Relaxed crystal structures

RbMoCl6 (Cm), relaxed in r2SCAN+U:
{"group": "Cm", "cell": {"a": 11.301, "b": 7.641, "c": 8.023, "beta": 134.12}, "sites": [["Rb", "2a", 0, 0, 0], ["Mo", "2a", 0.235, 0, 0.7204], ["Cl", "2a", 0.5184, 0, 0.0168], ["Cl", "2a", 0.9534, 0, 0.425], ["Cl", "4b", 0.2225, 0.2194, 0.9166], ["Cl", "4b", 0.2501, 0.2195, 0.5271]]}

CsMoCl3 (C2/c), relaxed in r2SCAN+U:
{"group": "C2/c", "cell": {"a": 7.53, "b": 12.443, "c": 6.767, "beta": 89.84}, "sites": [["Mo", "4a", 0, 0, 0], ["Cs", "4e", 0, 0.6618, 0.25], ["Cl", "4e", 0, 0.1523, 0.25], ["Cl", "8f", 0.2525, -0.088, 0.1781]]}

CsMoCl4 (Amm2), relaxed in r2SCAN+U:
{"group": "Amm2", "cell": {"a": 4.995, "b": 5.004, "c": 15.696}, "sites": [["Mo", "2a", 0, 0, 0], ["Cl", "2b", 0.5, 0, 0.0085], ["Cl", "2a", 0, 0, 0.5091], ["Cl", "2a", 0, 0, 0.1576], ["Cl", "2a", 0, 0, 0.8471], ["Cs", "2b", 0.5, 0, 0.6911]]}

MoTcCl7 (C2/m), relaxed in r2SCAN+U:
{"group": "C2/m", "cell": {"a": 6.21, "b": 25.366, "c": 6.34, "beta": 108.46}, "sites": [["Mo", "4g", 0, 0.0711, 0], ["Tc", "4g", 0.5, 0.147, 0], ["Cl", "4i", 0.2249, 0, 0.2378], ["Cl", "8j", 0.7402, 0.0756, 0.2247], ["Cl", "8j", 0.2544, 0.1402, 0.2253], ["Cl", "8j", 0.717, 0.2071, 0.2327]]}

Cs2MoTcCl9 (R3m), relaxed in r2SCAN+U:
{"group": "R3m", "cell": {"a": 7.295, "c": 26.967}, "sites": [["Mo", "3a", 0, 0, 0.0564], ["Tc", "3a", 0, 0, -0.061], ["Cs", "3a", "2/3", "1/3", 0.1069], ["Cs", "3a", "2/3", "1/3", -0.1246], ["Cl", "9b", -0.1526, 0.1526, -0.0057], ["Cl", "9b", 0.1595, -0.1595, 0.1046], ["Cl", "9b", 0.1518, -0.1518, -0.1088]]}

MoI3 (P63/mcm), relaxed in r2SCAN+U:
{"group": "P6_3/mcm", "cell": {"a": 7.418, "c": 6.906}, "sites": [["Mo", "2b", 0, 0, 0], ["I", "6g", 0.3039, 0, 0.25]]}

ZrMoI2Cl5 (P2/c), relaxed in r2SCAN+U:
{"group": "P2/c", "cell": {"a": 14.299, "b": 7.326, "c": 6.523, "beta": 101.78}, "sites": [["Mo", "2a", 0, 0, 0], ["Cl", "2e", 0, 0.2547, 0.25], ["I", "4g", 0.1395, -0.1692, 0.3124], ["Zr", "2f", 0.5, 0.6609, 0.25], ["Cl", "4g", 0.5955, 0.6123, -0.0309], ["Cl", "4g", 0.6128, 0.8634, 0.4305]]}

Be2MoI2Cl5 (Pc), relaxed in r2SCAN+U:
{"group": "Pc", "cell": {"a": 13.749, "b": 6.67, "c": 6.663, "beta": 96.96}, "sites": [["Mo", "2a", 0, 0, 0], ["Cl", "2a", 0.0001, 0.2761, 0.25], ["I", "2a", 0.1424, -0.1831, 0.2856], ["I", "2a", -0.143, -0.1808, 0.2142], ["Cl", "2a", 0.4095, 0, 0.1024], ["Cl", "2a", 0.409, 0.5002, 0.1023], ["Be", "2a", 0.4966, 0.2501, 0.1242], ["Be", "2a", 0.4968, 0.7501, 0.1242], ["Cl", "2a", 0.5841, 0.2502, 0.3959], ["Cl", "2a", 0.5841, 0.7498, 0.3962]]}

Zr2Mo2I5Cl9 (P1), relaxed in r2SCAN+U:
{"group": "P1", "cell": {"a": 14.185, "b": 7.557, "c": 6.601, "alpha": 89.52, "beta": 99.69, "gamma": 85.69}, "sites": [["Mo", "1a", 0, 0, 0], ["Mo", "1a", 0.0002, -0.0001, 0.4999], ["Cl", "1a", 0.0053, 0.2444, 0.2495], ["Cl", "1a", -0.0053, 0.7556, 0.7504], ["I", "1a", 0.1359, 0.8073, 0.3006], ["I", "1a", 0.8568, 0.8685, 0.1995], ["I", "1a", 0.1428, 0.1322, 0.8005], ["I", "1a", 0.8639, 0.1923, 0.6986], ["Zr", "1a", 0.4995, 0.5822, 0.1919], ["Zr", "1a", 0.4943, 0.2586, 0.6761], ["I", "1a", 0.6264, 0.5233, 0.8974], ["Cl", "1a", 0.4046, 0.3373, 0.9648], ["Cl", "1a", 0.4012, 0.5434, 0.4717], ["Cl", "1a", 0.5888, 0.2899, 0.3889], ["Cl", "1a", 0.6074, 0.7648, 0.3747], ["Cl", "1a", 0.3883, 0.7955, 0.0152], ["Cl", "1a", 0.3764, 0.0874, 0.5075], ["Cl", "1a", 0.601, 0.0352, 0.8459]]}

Zr2Mo2I5Cl9 (P1), relaxed in r2SCAN+U:
{"group": "P1", "cell": {"a": 12.74, "b": 8.093, "c": 6.617, "alpha": 100.21, "beta": 102.22, "gamma": 76.98}, "sites": [["Mo", "1a", 0, 0, 0], ["Mo", "1a", 0.0006, -0.0007, 0.5003], ["Cl", "1a", 0.1435, 0.8812, 0.282], ["Cl", "1a", 0.8563, 0.1169, 0.716], ["I", "1a", 0.9569, 0.2936, 0.2968], ["I", "1a", 0.0449, 0.7056, 0.706], ["I", "1a", 0.8534, 0.8632, 0.1608], ["I", "1a", 0.1461, 0.138, 0.8403], ["Zr", "1a", 0.5225, 0.6324, 0.2887], ["Zr", "1a", 0.4511, 0.3676, 0.6833], ["I", "1a", 0.6482, 0.4904, 0.9631], ["Cl", "1a", 0.3677, 0.5025, 1.0012], ["Cl", "1a", 0.4062, 0.6778, 0.5653], ["Cl", "1a", 0.5629, 0.319, 0.3988], ["Cl", "1a", 0.6815, 0.6961, 0.5084], ["Cl", "1a", 0.4431, 0.8992, 0.1842], ["Cl", "1a", 0.2854, 0.3206, 0.4742], ["Cl", "1a", 0.5213, 0.0959, 0.7801]]}

Hf2Mo2I5Cl9 (P1), relaxed in r2SCAN+U:
{"group": "P1", "cell": {"a": 8.137, "b": 12.675, "c": 6.59, "alpha": 102.12, "beta": 100.53, "gamma": 77.3}, "sites": [["Mo", "1a", 0, 0, 0], ["Mo", "1a", -0.0006, 0.0005, 0.5001], ["Cl", "1a", 0.884, 0.1447, 0.2815], ["Cl", "1a", 0.1141, 0.8552, 0.7164], ["I", "1a", 0.2924, 0.9556, 0.2986], ["I", "1a", 0.7071, 0.0463, 0.7038], ["I", "1a", 0.8613, 0.8531, 0.1594], ["I", "1a", 0.1397, 0.1464, 0.8413], ["Hf", "1a", 0.6286, 0.522, 0.2863], ["Hf", "1a", 0.37, 0.4512, 0.6802], ["I", "1a", 0.4901, 0.6475, 0.9604], ["Cl", "1a", 0.5015, 0.3679, -0.0022], ["Cl", "1a", 0.675, 0.4066, 0.5628], ["Cl", "1a", 0.3203, 0.5612, 0.3939], ["Cl", "1a", 0.6934, 0.6801, 0.5064], ["Cl", "1a", 0.8921, 0.4449, 0.1841], ["Cl", "1a", 0.322, 0.2858, 0.4731], ["Cl", "1a", 0.1013, 0.5189, 0.7734]]}

ZrMoI2Cl5 (Pc), relaxed in r2SCAN+U:
{"group": "Pc", "cell": {"a": 13.543, "b": 7.434, "c": 6.527, "beta": 102.31}, "sites": [["Mo", "2a", 0, 0, 0], ["Cl", "2a", 0.1247, -0.1245, 0.3051], ["I", "2a", -0.1504, -0.1526, 0.1835], ["I", "2a", 0.0061, 0.311, 0.2527], ["Zr", "2a", 0.4714, 0.6586, 0.2393], ["Cl", "2a", 0.573, 0.6106, -0.0387], ["Cl", "2a", 0.3705, 0.6102, 0.5177], ["Cl", "2a", 0.5907, 0.8585, 0.4229], ["Cl", "2a", 0.3537, 0.8598, 0.0557]]}

Zr2Mo2I5Cl9 (P1), relaxed in r2SCAN+U:
{"group": "P1", "cell": {"a": 14.594, "b": 6.926, "c": 6.592, "alpha": 101.17, "beta": 102.21, "gamma": 86.93}, "sites": [["Mo", "1a", 0, 0, 0], ["Mo", "1a", 0.0001, 0, 0.5003], ["Cl", "1a", -0.0007, 0.2722, 0.3049], ["Cl", "1a", 0.0008, 0.7276, 0.6953], ["I", "1a", 0.136, 0.813, 0.2754], ["I", "1a", 0.8651, 0.817, 0.1499], ["I", "1a", 0.1352, 0.1828, 0.851], ["I", "1a", 0.8636, 0.1863, 0.724], ["Zr", "1a", 0.5855, 0.5067, 0.3021], ["Zr", "1a", 0.4133, 0.4912, 0.7005], ["I", "1a", 0.5611, 0.7642, 1.0006], ["Cl", "1a", 0.4499, 0.3085, 0.003], ["Cl", "1a", 0.5595, 0.3003, 0.5597], ["Cl", "1a", 0.4357, 0.6888, 0.4322], ["Cl", "1a", 0.6882, 0.7272, 0.5437], ["Cl", "1a", 0.6937, 0.2873, 0.1665], ["Cl", "1a", 0.3185, 0.2468, 0.4723], ["Cl", "1a", 0.2971, 0.6994, 0.8177]]}
